Relaxed structures: I41/amd Sn(100) on P-3m1 Ta2C(01-11)

2 cells of Sn(100) on 2 of Ta2C(01-11), with [001] along [2-1-10]; the film is strained by −2.6% and −3.7% in the plane and +2.4% along its normal. The learned potential PET-MAD placed the film on the substrate, for up to three pairs of terminations. DFT then relaxed up to 6 Å on each side of the interface, with the rest of the substrate held and the rest of the film rigid, and the same atoms of each slab alone.

The strained slab of I41/amd Sn(100) alone (Sn16), relaxed in r2SCAN+rVV10:
16
Lattice="3.1026 0 0 0 11.2384 0 0 0 22.4" pbc="T T F"
Sn 1.379 2.618 6.761
Sn 0.17 5.427 6.767
Sn 1.379 8.237 6.761
Sn 0.17 11.046 6.766
Sn 1.491 2.618 9.669
Sn 0.057 5.427 9.674
Sn 1.491 8.238 9.669
Sn 0.057 11.047 9.674
Sn 1.405 2.615 12.693
Sn 0.146 5.428 12.696
Sn 1.405 8.235 12.693
Sn 0.146 11.047 12.696
Sn 1.726 2.621 15.682
Sn 2.929 5.43 15.684
Sn 1.726 8.24 15.682
Sn 2.929 11.049 15.684
